Relaxed structures from a DFT study of these cases:
- Fe on In's site with added H near the interface of amorphous Al2O3 on bixbyite In2O3(001)
- Fe on In's site near the interface of amorphous Al2O3 on bixbyite In2O3(001)

They can include metastable forms and reference structures, such as a clean host or a free molecule. Learned potentials proposed many of the starting structures, and made any amorphous part.

A periodic cell (Al44FeIn47O138, charge +1, net moment 2 μB), relaxed in r2SCAN:
230
Lattice="10.1571 0 0 0 10.1571 0 0 0 26.5713" pbc="T T T"
O 9.608 3.234 0.001
O 6.489 4.028 0.139
O 1.973 4.531 0.28
O 3.889 9.488 0.353
In 2.69 7.782 0.947
In 7.886 2.703 1.124
In 0.092 4.975 1.082
In 7.61 7.766 1.14
In 0.225 9.842 1.065
In 2.718 2.796 1.236
In 5.303 0.584 1.253
In 5.36 5.442 1.26
O 9.329 1.248 2.115
O 6.323 9.108 2.147
O 4.214 4.045 2.247
O 1.206 6.445 2.152
O 4.019 6.804 2.341
O 1.73 9.18 2.422
O 8.755 4.141 2.5
O 6.808 6.346 2.539
O 9.084 8.663 2.481
O 3.678 1.351 2.559
O 6.521 1.75 2.643
O 1.39 3.637 2.694
In 7.843 0.129 3.333
In 2.671 5.253 3.315
In 9.995 2.679 3.689
In 0.494 7.773 3.656
In 5.539 7.765 3.673
In 4.933 2.689 3.773
In 2.677 0.166 3.995
In 7.808 5.23 4.073
O 9.129 6.815 4.844
O 4.027 8.736 4.764
O 8.762 1.272 4.902
O 1.364 1.715 4.859
O 6.458 3.684 4.862
O 3.675 4.151 4.934
O 1.75 6.359 4.892
O 6.816 9.194 4.874
O 1.268 9.118 5.226
O 4.118 1.345 5.298
O 9.228 4.036 5.287
O 6.346 6.444 5.265
In 0.174 0.504 6.242
In 2.709 2.714 6.239
In 7.796 2.692 6.246
In 0.186 5.587 6.228
In 2.703 7.784 6.209
In 7.779 7.785 6.23
In 5.252 9.971 6.21
In 5.241 4.906 6.263
O 6.362 1.354 7.21
O 4.12 6.447 7.215
O 9.21 9.13 7.212
O 1.288 4.054 7.253
O 1.731 1.298 7.606
O 6.837 4.118 7.601
O 8.767 6.36 7.632
O 1.366 6.828 7.648
O 6.439 8.748 7.646
O 3.671 9.206 7.551
O 9.12 1.755 7.715
O 4.034 3.679 7.722
In 7.776 0.147 8.435
In 2.68 5.266 8.453
In 0.52 2.717 8.791
In 5.593 2.691 8.785
In 4.904 7.791 8.758
In 9.989 7.76 8.772
In 2.697 0.154 9.098
In 7.809 5.22 9.14
O 4.019 1.737 9.93
O 6.481 6.806 9.861
O 1.335 8.756 9.891
O 6.826 1.271 9.974
O 3.679 6.373 9.96
O 8.734 9.108 9.961
O 9.261 3.69 10.077
O 1.582 4.287 10.076
O 6.409 4.048 10.33
O 4.094 9.139 10.321
O 1.254 1.35 10.36
O 9.349 6.221 10.454
In 5.184 0.527 11.339
In 2.655 2.682 11.317
In 7.79 2.711 11.328
Fe 0.102 4.822 11.287
In 5.246 5.585 11.284
In 2.67 7.782 11.269
In 7.73 7.766 11.339
In 0.123 9.972 11.33
O 4.094 4.022 12.136
O 1.099 6.278 12.233
O 6.269 9.124 12.243
O 9.158 1.369 12.395
O 1.172 3.684 12.534
O 8.853 4.278 12.53
O 6.763 6.353 12.617
O 6.4 1.827 12.652
O 3.976 6.847 12.678
O 9.092 8.755 12.664
O 1.671 9.092 12.661
O 3.566 1.3 12.83
In 2.655 5.249 13.307
In 7.647 0.117 13.457
In 0.393 7.648 13.801
In 4.872 2.717 13.875
In 9.976 2.733 13.906
In 5.465 7.733 13.949
In 7.85 5.317 14.14
In 2.525 0.03 14.281
O 3.66 4.181 14.748
O 8.876 6.982 14.867
O 6.942 8.944 14.894
O 1.039 1.418 15.043
O 4.125 9.023 15
O 6.684 3.57 15.062
O 8.651 1.128 15.195
O 5.771 1.225 15.194
O 6.036 6.115 15.232
O 2.036 6.303 15.163
O 9.302 4.162 15.293
O 1.06 8.905 15.421
Al 7.218 1.997 15.779
Al 7.983 8.077 15.96
Al 4.75 0.12 16.091
Al 10.109 0.172 16.084
O 3.311 1.15 16.232
Al 3.001 4.912 16.24
Al 6.027 4.738 16.272
O 1.54 3.866 16.388
Al 1.631 7.305 16.64
Al 1.894 2.092 16.711
Al -0.001 4.769 16.709
O 9.111 9.069 16.927
O 4.591 4.08 17.062
O 0.074 6.501 17.174
O 7.045 7.578 17.349
O 7.462 4.864 17.384
O 0.614 1.077 17.511
O 7.265 2.062 17.539
O 2.818 6.122 17.57
O 5.557 9.881 17.577
O 1.445 8.498 18.004
O 9.739 3.924 18.3
O 2.433 2.784 18.433
Al 7.983 3.446 18.424
Al 7.593 6.309 18.407
Al 9.85 8.144 18.368
Al 4.156 3.202 18.535
Al 5.842 8.28 18.576
Al 6.488 0.807 18.709
O 4.122 7.969 18.941
Al 0.751 0.71 19.261
Al 1.081 3.594 19.334
Al 2.592 8.715 19.33
O 4.992 1.812 19.356
Al 3.316 6.207 19.359
O 6.213 6.599 19.402
O 8.902 6.953 19.449
O 4.274 4.572 19.625
O 6.806 9.404 19.594
O 9.732 9.545 19.602
O 2.454 0.269 19.741
O 6.916 3.923 19.713
O 7.706 1.459 20.008
O 0.3 2.199 20.157
O 1.866 4.9 20.208
O 2.093 7.331 20.282
Al 5.937 5.331 20.601
Al 8.228 9.842 20.654
Al 3.932 1.018 20.763
Al 6.492 2.578 20.91
O 4.285 6.264 21.205
Al 8.57 6.79 21.259
Al 3.697 4.251 21.405
O 3.102 2.487 21.493
Al 9.279 2.28 21.566
Al 1.663 6.176 21.627
O 5.543 1.233 21.722
O 7.309 5.685 21.738
O 5.448 3.952 21.779
O 7.902 8.38 21.796
O 3.744 9.506 21.763
O 9.172 0.549 22.008
O 10.057 6.125 22.002
O 7.767 2.96 22.092
Al 3.998 7.724 22.188
O 0.16 3.398 22.503
O 2.49 4.687 22.661
Al 1.84 2.87 22.812
O 1.501 0.985 22.943
O 2.406 7.362 22.853
Al 6.952 4.247 23.083
Al 2.945 0.006 23.198
Al 6.953 8.305 23.344
Al 0.01 0.092 23.394
Al 9.974 4.964 23.404
Al 5.743 1.199 23.47
O 5.229 7.745 23.485
O 0.124 8.589 23.957
O 6.912 10.034 23.981
O 4.12 0.938 24.117
O 6.181 2.741 24.162
O 8.448 4.68 24.169
O 6.138 5.399 24.175
O 7.962 7.391 24.441
Al 1.771 7.718 24.534
O 1.671 3.173 24.598
O 0.87 5.889 24.566
O 2.516 9.361 24.657
O 9.503 1.072 24.779
Al 4.845 6.372 24.89
Al 2.34 4.887 25.165
O 4.121 4.598 25.306
Al 7.508 5.808 25.259
Al 7.938 0.367 25.376
Al 9.465 7.789 25.396
O 3.148 6.824 25.451
Al 0.484 2.266 25.572
Al 5.286 3.284 25.574
Al 3.248 0.485 25.747
O 6.037 6.746 26.296
O 0.893 8.09 26.334
O 8.626 9.163 26.315
O 4.239 2.02 26.438
O 1.609 1.186 26.529
O 6.963 1.181 26.532
O 8.806 6.351 26.548

A periodic cell (Al44FeIn47O138, charge -1, net moment 2 μB), relaxed in r2SCAN:
230
Lattice="10.1571 0 0 0 10.1571 0 0 0 26.5713" pbc="T T T"
O 6.497 4.043 0.108
O 1.963 4.511 0.257
O 3.891 9.479 0.334
In 2.683 7.777 0.955
In 7.883 2.702 1.122
In 0.096 4.963 1.096
In 0.222 9.842 1.071
In 2.719 2.793 1.243
In 7.62 7.764 1.15
In 5.299 0.577 1.254
In 5.369 5.444 1.269
O 9.325 1.253 2.096
O 1.212 6.449 2.137
O 6.324 9.105 2.136
O 4.218 4.037 2.226
O 4.023 6.801 2.328
O 1.735 9.18 2.406
O 3.676 1.345 2.545
O 8.748 4.142 2.483
O 6.815 6.346 2.528
O 9.091 8.667 2.467
O 6.519 1.751 2.623
O 1.379 3.648 2.677
In 7.843 0.132 3.342
In 2.676 5.255 3.326
In 9.994 2.68 3.697
In 0.497 7.772 3.663
In 5.537 7.766 3.684
In 4.936 2.687 3.776
In 2.68 0.162 4.002
In 7.81 5.231 4.076
O 1.369 1.713 4.84
O 6.465 3.681 4.847
O 9.126 6.819 4.821
O 4.019 8.733 4.761
O 8.766 1.274 4.893
O 3.679 4.149 4.912
O 1.748 6.367 4.883
O 6.811 9.196 4.865
O 1.265 9.12 5.218
O 4.12 1.343 5.283
O 9.228 4.038 5.267
O 6.344 6.445 5.25
In 2.707 2.712 6.239
In 0.183 5.59 6.233
In 2.696 7.784 6.226
In 7.782 7.788 6.232
In 5.25 9.975 6.222
In 0.18 0.508 6.254
In 7.802 2.7 6.254
In 5.247 4.905 6.262
O 6.364 1.361 7.206
O 1.286 4.051 7.212
O 4.122 6.445 7.212
O 9.212 9.132 7.209
O 1.735 1.297 7.601
O 6.838 4.127 7.59
O 8.762 6.364 7.595
O 6.438 8.754 7.643
O 3.667 9.211 7.553
O 9.132 1.76 7.704
O 4.054 3.666 7.686
O 1.366 6.821 7.658
In 7.782 0.162 8.435
In 2.698 5.24 8.451
In 0.526 2.737 8.808
In 5.596 2.698 8.793
In 4.899 7.794 8.763
In 9.978 7.758 8.784
In 2.694 0.163 9.11
In 7.816 5.228 9.134
O 4.029 1.734 9.94
O 6.462 6.81 9.855
O 1.338 8.751 9.899
O 6.836 1.286 9.977
O 9.241 3.756 10.028
O 1.707 4.175 10.004
O 3.677 6.378 9.97
O 8.731 9.149 9.962
O 6.401 4.051 10.329
O 4.097 9.144 10.329
O 1.254 1.339 10.368
O 9.272 6.33 10.421
In 5.198 0.535 11.334
In 2.649 2.697 11.32
In 7.819 2.732 11.324
Fe 0.117 4.939 11.288
In 5.251 5.587 11.283
In 2.677 7.788 11.275
In 7.737 7.761 11.316
In 0.121 9.974 11.321
O 4.132 4.015 12.162
O 1.122 6.311 12.249
O 6.272 9.122 12.244
O 9.175 1.351 12.395
O 1.261 3.689 12.638
O 8.772 4.164 12.646
O 6.761 6.366 12.628
O 6.418 1.816 12.658
O 3.973 6.85 12.696
O 9.09 8.749 12.671
O 1.671 9.103 12.676
O 3.584 1.298 12.85
In 2.668 5.232 13.318
In 7.661 0.118 13.439
In 0.388 7.662 13.791
In 4.891 2.729 13.855
In 9.981 2.76 13.886
In 5.476 7.741 13.931
In 7.846 5.299 14.148
In 2.531 0.043 14.271
O 3.728 4.224 14.782
O 8.887 6.968 14.886
O 6.946 8.955 14.896
O 4.122 9.025 15.017
O 1.04 1.419 15.065
O 6.679 3.571 15.091
O 8.652 1.112 15.212
O 5.768 1.238 15.217
O 2.041 6.293 15.193
O 6.054 6.142 15.26
O 9.3 4.142 15.357
O 1.067 8.897 15.438
Al 7.227 1.998 15.78
Al 7.979 8.074 15.951
Al 4.748 0.127 16.095
Al 10.103 0.178 16.079
Al 3.011 4.934 16.247
O 3.314 1.153 16.278
Al 6.007 4.743 16.264
O 1.565 3.875 16.423
Al 1.635 7.331 16.63
Al 1.887 2.089 16.709
Al 0.021 4.781 16.72
O 9.113 9.063 16.93
O 4.593 4.091 17.097
O 0.09 6.513 17.204
O 7.441 4.876 17.395
O 7.047 7.598 17.36
O 0.603 1.08 17.521
O 7.278 2.058 17.551
O 2.832 6.142 17.586
O 5.553 9.886 17.588
O 1.449 8.511 18.014
O 9.737 3.941 18.319
Al 7.979 3.467 18.406
Al 7.583 6.32 18.403
Al 9.853 8.134 18.358
O 2.428 2.769 18.46
Al 4.147 3.193 18.539
Al 5.839 8.288 18.575
Al 6.497 0.806 18.709
O 4.126 7.981 18.967
Al 0.749 0.703 19.257
Al 1.075 3.588 19.337
Al 2.589 8.715 19.339
O 4.997 1.812 19.369
Al 3.319 6.208 19.362
O 6.203 6.594 19.403
O 8.892 6.953 19.452
O 4.268 4.564 19.636
O 6.804 9.401 19.6
O 9.732 9.535 19.607
O 6.915 3.906 19.715
O 2.45 0.267 19.754
O 7.708 1.442 20.029
O 0.293 2.189 20.158
O 1.858 4.895 20.212
O 2.091 7.327 20.286
Al 5.934 5.317 20.592
Al 8.227 9.831 20.655
Al 3.928 1.014 20.763
Al 6.484 2.566 20.908
O 4.28 6.258 21.209
Al 8.562 6.782 21.255
Al 3.692 4.247 21.407
O 3.098 2.482 21.495
Al 9.261 2.267 21.552
Al 1.655 6.169 21.627
O 5.535 1.225 21.726
O 7.305 5.673 21.728
O 5.443 3.944 21.778
O 7.895 8.371 21.796
O 3.739 9.499 21.762
O 9.168 0.538 22.011
O 10.048 6.116 21.997
O 7.756 2.949 22.094
Al 3.99 7.719 22.187
O 0.146 3.39 22.488
O 2.481 4.682 22.656
Al 1.826 2.863 22.8
O 1.496 0.976 22.93
O 2.396 7.359 22.85
Al 6.942 4.239 23.08
Al 2.939 0 23.195
Al 6.947 8.297 23.345
Al 0.008 0.086 23.394
Al 9.961 4.953 23.4
Al 5.739 1.192 23.473
O 5.223 7.746 23.478
O 0.113 8.581 23.945
O 6.91 10.029 23.976
O 4.115 0.929 24.11
O 6.171 2.738 24.154
O 8.435 4.672 24.163
O 6.131 5.4 24.157
O 7.956 7.376 24.431
O 0.862 5.876 24.549
Al 1.761 7.711 24.538
O 1.659 3.163 24.579
O 2.507 9.357 24.649
O 9.501 1.071 24.771
Al 4.836 6.356 24.887
Al 2.333 4.88 25.151
O 4.113 4.582 25.274
Al 7.492 5.794 25.268
Al 7.937 0.365 25.374
O 3.14 6.808 25.432
Al 9.454 7.779 25.393
Al 0.482 2.264 25.572
Al 5.28 3.278 25.573
Al 3.243 0.483 25.746
O 6.025 6.736 26.279
O 0.89 8.074 26.31
O 8.622 9.159 26.3
O 4.236 2.016 26.425
O 1.61 1.181 26.512
O 6.952 1.189 26.51
O 8.8 6.347 26.537
O 9.6 3.236 26.553

A periodic cell (Al44FeIn47O138, net moment 5 μB), relaxed in r2SCAN:
230
Lattice="10.1571 0 0 0 10.1571 0 0 0 26.5713" pbc="T T T"
O 6.48 4.024 0.135
O 1.96 4.519 0.266
O 3.878 9.479 0.35
In 2.676 7.774 0.951
In 7.875 2.696 1.124
In 0.085 4.963 1.085
In 7.602 7.758 1.143
In 0.212 9.836 1.068
In 2.706 2.792 1.238
In 5.289 0.578 1.254
In 5.348 5.437 1.261
O 9.315 1.244 2.102
O 1.197 6.441 2.145
O 6.31 9.1 2.139
O 4.199 4.039 2.24
O 4.006 6.797 2.337
O 1.719 9.174 2.416
O 8.739 4.138 2.49
O 6.794 6.342 2.531
O 9.074 8.661 2.472
O 3.66 1.344 2.553
O 6.503 1.744 2.634
O 1.369 3.637 2.684
In 7.827 0.124 3.333
In 2.656 5.248 3.324
In 9.977 2.677 3.693
In 0.48 7.766 3.659
In 5.521 7.763 3.677
In 4.915 2.683 3.776
In 2.661 0.16 4
In 7.79 5.227 4.072
O 1.348 1.709 4.847
O 6.441 3.682 4.843
O 9.107 6.813 4.818
O 4.003 8.727 4.762
O 8.743 1.272 4.881
O 3.655 4.143 4.923
O 1.729 6.359 4.889
O 6.793 9.192 4.863
O 6.32 6.441 5.25
O 1.249 9.114 5.218
O 4.096 1.338 5.289
O 9.208 4.034 5.273
In 0.154 0.498 6.243
In 2.684 2.709 6.245
In 7.775 2.696 6.246
In 0.159 5.588 6.236
In 2.674 7.779 6.226
In 7.758 7.781 6.227
In 5.229 9.968 6.217
In 5.218 4.904 6.263
O 6.336 1.361 7.195
O 1.264 4.05 7.234
O 4.094 6.442 7.212
O 9.188 9.118 7.196
O 3.644 9.209 7.55
O 1.713 1.291 7.599
O 6.802 4.126 7.577
O 8.735 6.359 7.582
O 6.412 8.75 7.634
O 9.111 1.733 7.665
O 4.015 3.671 7.703
O 1.338 6.821 7.656
In 7.755 0.159 8.422
In 2.66 5.246 8.467
In 0.487 2.717 8.792
In 5.573 2.703 8.793
In 4.872 7.793 8.764
In 9.952 7.762 8.79
In 2.679 0.166 9.113
In 7.79 5.234 9.123
O 6.437 6.821 9.845
O 4.006 1.74 9.937
O 9.148 3.694 9.919
O 1.326 8.761 9.89
O 8.722 9.184 9.95
O 6.8 1.281 9.956
O 3.647 6.378 9.966
O 1.619 4.205 10.054
O 6.377 4.06 10.32
O 4.084 9.147 10.324
O 1.244 1.363 10.361
O 9.252 6.368 10.395
In 5.189 0.534 11.336
In 2.652 2.694 11.344
In 7.805 2.726 11.293
Fe 0.117 4.888 11.29
In 5.245 5.602 11.284
In 2.662 7.797 11.291
In 7.742 7.771 11.302
In 0.118 9.991 11.318
O 4.128 4.027 12.152
O 6.282 9.13 12.234
O 1.172 6.368 12.273
O 9.174 1.377 12.385
O 6.426 1.828 12.639
O 8.843 4.201 12.565
O 6.787 6.358 12.609
O 1.323 3.667 12.709
O 4.005 6.865 12.683
O 9.096 8.768 12.656
O 1.678 9.158 12.662
O 3.61 1.3 12.842
In 2.692 5.256 13.343
In 7.665 0.129 13.438
In 0.405 7.694 13.786
In 4.909 2.739 13.854
In 10.008 2.741 13.899
In 5.5 7.741 13.931
In 7.882 5.307 14.125
In 2.555 0.05 14.28
O 3.793 4.255 14.786
O 8.91 6.979 14.866
O 6.967 8.957 14.889
O 4.15 9.032 15.003
O 1.06 1.408 15.069
O 6.716 3.574 15.068
O 8.675 1.122 15.2
O 5.794 1.24 15.199
O 6.104 6.148 15.246
O 2.09 6.291 15.209
O 9.332 4.16 15.317
O 1.094 8.895 15.435
Al 7.248 2.002 15.778
Al 7.995 8.069 15.947
Al 4.776 0.131 16.087
Al 10.128 0.172 16.084
Al 6.033 4.744 16.248
O 3.34 1.159 16.26
Al 3.042 4.932 16.257
O 1.59 3.868 16.401
Al 1.658 7.318 16.641
Al 1.911 2.088 16.715
Al 0.044 4.776 16.707
O 9.131 9.061 16.922
O 4.627 4.09 17.098
O 0.105 6.506 17.192
O 7.466 4.872 17.385
O 7.063 7.597 17.358
O 0.627 1.077 17.522
O 7.296 2.06 17.547
O 2.851 6.131 17.604
O 5.575 9.89 17.581
O 1.46 8.505 18.015
O 9.762 3.933 18.304
Al 7.999 3.467 18.408
Al 7.593 6.314 18.4
Al 9.864 8.132 18.357
O 2.449 2.777 18.454
Al 4.171 3.2 18.542
Al 5.855 8.291 18.574
Al 6.512 0.809 18.709
O 4.141 7.989 18.968
Al 0.758 0.702 19.262
Al 1.093 3.586 19.341
Al 2.598 8.714 19.342
O 5.013 1.815 19.372
Al 3.357 6.22 19.372
O 6.211 6.592 19.399
O 8.904 6.948 19.449
O 4.285 4.566 19.641
O 6.817 9.403 19.599
O 9.741 9.533 19.606
O 6.934 3.91 19.716
O 2.46 0.267 19.756
O 7.721 1.446 20.03
O 0.304 2.19 20.16
O 1.879 4.876 20.244
O 2.106 7.321 20.288
Al 5.944 5.315 20.594
Al 8.238 9.832 20.656
Al 3.936 1.015 20.766
Al 6.492 2.566 20.908
O 4.291 6.263 21.209
Al 8.569 6.781 21.253
Al 3.691 4.245 21.409
O 3.103 2.479 21.504
Al 9.267 2.268 21.554
Al 1.664 6.167 21.629
O 5.542 1.224 21.729
O 7.31 5.676 21.736
O 5.449 3.944 21.781
O 7.902 8.37 21.798
O 3.744 9.499 21.77
O 9.175 0.538 22.013
O 10.056 6.117 22
O 7.761 2.948 22.1
Al 3.995 7.72 22.19
O 0.153 3.39 22.497
O 2.498 4.679 22.686
Al 1.833 2.861 22.811
O 1.498 0.977 22.945
O 2.402 7.355 22.856
Al 6.943 4.238 23.081
Al 2.942 0.001 23.2
Al 6.95 8.296 23.342
Al 0.009 0.084 23.398
Al 9.964 4.955 23.4
Al 5.739 1.192 23.474
O 5.226 7.74 23.487
O 0.117 8.58 23.955
O 6.909 10.025 23.98
O 4.117 0.927 24.122
O 6.172 2.734 24.165
O 8.439 4.673 24.168
O 6.13 5.393 24.171
O 7.956 7.38 24.439
Al 1.763 7.71 24.535
O 1.661 3.158 24.596
O 0.86 5.88 24.561
O 2.506 9.355 24.656
O 9.497 1.063 24.781
Al 4.837 6.363 24.889
Al 2.332 4.875 25.151
O 4.114 4.589 25.306
Al 7.498 5.799 25.26
Al 7.931 0.359 25.377
O 3.141 6.816 25.446
Al 9.457 7.778 25.396
Al 0.475 2.259 25.574
Al 5.276 3.275 25.577
Al 3.237 0.478 25.75
O 6.027 6.737 26.291
O 0.885 8.08 26.328
O 8.617 9.153 26.31
O 4.227 2.013 26.436
O 1.6 1.178 26.527
O 6.95 1.175 26.525
O 8.797 6.344 26.546
O 9.594 3.228 26.564

A periodic cell (Al44FeIn47O138, charge +1), relaxed in r2SCAN:
230
Lattice="10.1571 0 0 0 10.1571 0 0 0 26.5713" pbc="T T T"
O 9.59 3.18 0.013
O 6.551 3.998 0.151
O 1.964 4.537 0.208
O 3.871 9.421 0.34
In 2.654 7.725 0.927
In 0.096 4.945 1.034
In 7.593 7.716 1.142
In 0.21 9.799 1.079
In 7.882 2.667 1.156
In 2.715 2.802 1.188
In 5.303 5.391 1.189
In 5.271 0.536 1.262
O 9.314 1.211 2.128
O 1.182 6.41 2.147
O 6.308 9.071 2.144
O 4.199 4.011 2.248
O 3.99 6.763 2.31
O 1.715 9.133 2.426
O 3.651 1.326 2.547
O 8.764 4.122 2.504
O 6.762 6.296 2.516
O 9.063 8.623 2.48
O 6.497 1.709 2.65
O 1.384 3.607 2.661
In 7.825 0.097 3.336
In 2.65 5.222 3.307
In 9.988 2.666 3.682
In 0.478 7.739 3.655
In 5.508 7.724 3.65
In 4.908 2.661 3.767
In 2.653 0.146 3.983
In 7.785 5.207 4.054
O 9.106 6.791 4.837
O 4.008 8.71 4.752
O 8.743 1.256 4.897
O 1.347 1.706 4.861
O 6.435 3.664 4.852
O 3.648 4.129 4.94
O 1.731 6.332 4.895
O 6.791 9.17 4.868
O 1.249 9.103 5.224
O 4.089 1.324 5.297
O 9.214 4.017 5.292
O 6.323 6.424 5.253
In 0.153 0.494 6.235
In 2.687 2.698 6.25
In 7.771 2.678 6.236
In 0.161 5.572 6.232
In 2.684 7.771 6.202
In 7.756 7.766 6.216
In 5.232 9.952 6.197
In 5.219 4.891 6.254
O 6.33 1.344 7.205
O 4.101 6.434 7.217
O 9.187 9.12 7.2
O 1.268 4.051 7.296
O 3.65 9.196 7.548
O 1.701 1.293 7.614
O 6.807 4.112 7.59
O 8.75 6.364 7.624
O 6.42 8.732 7.639
O 9.094 1.736 7.702
O 4.002 3.671 7.736
O 1.348 6.82 7.652
In 7.75 0.138 8.419
In 2.66 5.264 8.454
In 0.468 2.706 8.804
In 5.576 2.689 8.787
In 4.886 7.783 8.754
In 9.972 7.773 8.759
In 2.689 0.16 9.097
In 7.795 5.213 9.128
O 4.002 1.741 9.947
O 6.46 6.809 9.87
O 1.327 8.759 9.888
O 6.816 1.266 9.963
O 9.212 3.734 10.015
O 3.651 6.351 9.966
O 8.725 9.12 9.955
O 1.5 4.294 10.162
O 6.389 4.043 10.329
O 4.09 9.136 10.318
O 1.245 1.365 10.365
O 9.324 6.238 10.444
In 5.189 0.531 11.334
In 7.82 2.717 11.288
Fe 0.116 4.907 11.281
In 5.253 5.585 11.289
In 2.668 7.785 11.273
In 7.73 7.774 11.33
In 0.123 9.976 11.322
In 2.643 2.676 11.357
O 4.107 4.025 12.144
O 1.122 6.304 12.239
O 6.275 9.129 12.242
O 9.183 1.39 12.39
O 8.951 4.291 12.483
O 6.43 1.844 12.627
O 1.261 3.705 12.626
O 6.805 6.332 12.618
O 4.002 6.859 12.676
O 9.1 8.761 12.66
O 1.685 9.12 12.657
O 3.593 1.312 12.847
In 2.67 5.258 13.332
In 7.665 0.142 13.439
In 4.909 2.761 13.842
In 0.422 7.676 13.802
In 10.027 2.751 13.905
In 5.476 7.75 13.952
In 7.907 5.334 14.146
In 2.533 0.06 14.282
O 3.791 4.283 14.775
O 8.919 6.998 14.887
O 6.961 8.967 14.871
O 6.738 3.602 15.036
O 4.144 9.071 15.007
O 1.07 1.451 15.076
O 8.678 1.147 15.185
O 5.793 1.282 15.169
O 6.096 6.156 15.247
O 2.06 6.337 15.175
O 9.364 4.191 15.304
O 1.083 8.942 15.413
Al 7.252 2.026 15.769
Al 7.995 8.102 15.938
Al 4.762 0.195 16.068
Al 10.131 0.201 16.092
Al 6.038 4.744 16.246
O 3.332 1.206 16.286
Al 3.075 4.968 16.26
O 1.613 3.921 16.414
Al 1.694 7.351 16.645
Al 0.056 4.797 16.74
Al 1.906 2.136 16.758
O 9.12 9.088 16.911
O 4.633 4.096 17.108
O 0.157 6.526 17.219
O 7.05 7.623 17.334
O 7.49 4.88 17.359
O 0.605 1.119 17.532
O 7.311 2.106 17.528
O 3.005 6.242 17.545
O 5.64 9.971 17.511
O 1.431 8.57 17.969
Al 9.837 8.142 18.337
Al 8.017 3.487 18.428
O 9.785 3.971 18.353
Al 7.487 6.312 18.384
O 2.416 2.835 18.497
Al 5.871 8.409 18.478
Al 4.146 3.236 18.576
Al 6.515 0.868 18.696
O 4.171 8.199 18.909
O 5.976 6.522 19.23
Al 0.721 0.724 19.278
Al 3.744 6.411 19.285
Al 2.572 8.765 19.28
O 4.99 1.829 19.359
O 8.79 6.973 19.42
Al 1.091 3.6 19.465
O 6.821 9.43 19.563
O 9.725 9.53 19.612
O 6.898 3.944 19.688
O 4.198 4.599 19.679
O 2.42 0.289 19.759
O 7.693 1.476 19.997
O 2.169 7.257 20.091
O 0.265 2.192 20.199
O 1.818 4.734 20.61
Al 5.897 5.311 20.597
Al 8.212 9.879 20.654
Al 3.933 1.017 20.768
Al 6.497 2.587 20.906
O 4.365 6.364 21.173
Al 8.505 6.836 21.235
Al 1.557 6.321 21.448
O 3.088 2.438 21.516
Al 3.62 4.226 21.484
O 5.557 1.227 21.722
Al 9.325 2.303 21.651
O 7.256 5.731 21.683
O 5.436 3.945 21.765
O 7.857 8.418 21.789
O 3.733 9.497 21.758
O 10.002 6.178 21.947
O 9.147 0.562 22.028
O 7.79 3.004 22.069
Al 4.006 7.735 22.214
O 0.227 3.409 22.579
O 2.358 7.318 22.739
O 1.472 0.946 22.948
Al 1.907 2.815 22.93
Al 6.912 4.238 23.078
O 2.804 4.478 23.062
Al 2.925 10.151 23.186
Al 10.143 0.06 23.403
Al 9.952 4.993 23.369
Al 6.929 8.316 23.352
Al 5.716 1.19 23.474
O 5.213 7.762 23.516
O 0.11 8.551 23.936
O 6.887 10.033 23.994
O 4.091 0.921 24.114
O 8.421 4.698 24.123
O 6.163 2.735 24.156
O 6.108 5.399 24.151
O 7.949 7.388 24.423
O 0.881 5.853 24.498
Al 1.75 7.644 24.478
O 2.519 9.291 24.616
O 1.699 3.019 24.702
O 9.477 1.026 24.791
Al 4.852 6.369 24.908
Al 2.423 4.794 25.04
Al 7.494 5.803 25.242
O 3.144 6.771 25.344
Al 7.911 0.341 25.396
Al 9.451 7.773 25.393
Al 0.46 2.187 25.616
Al 5.333 3.221 25.634
O 4.217 4.599 25.562
Al 3.221 0.421 25.744
O 6.057 6.742 26.287
O 0.886 8.044 26.309
O 8.61 9.135 26.323
O 4.234 1.957 26.441
O 6.927 1.169 26.533
O 8.804 6.327 26.52
O 1.583 1.09 26.561
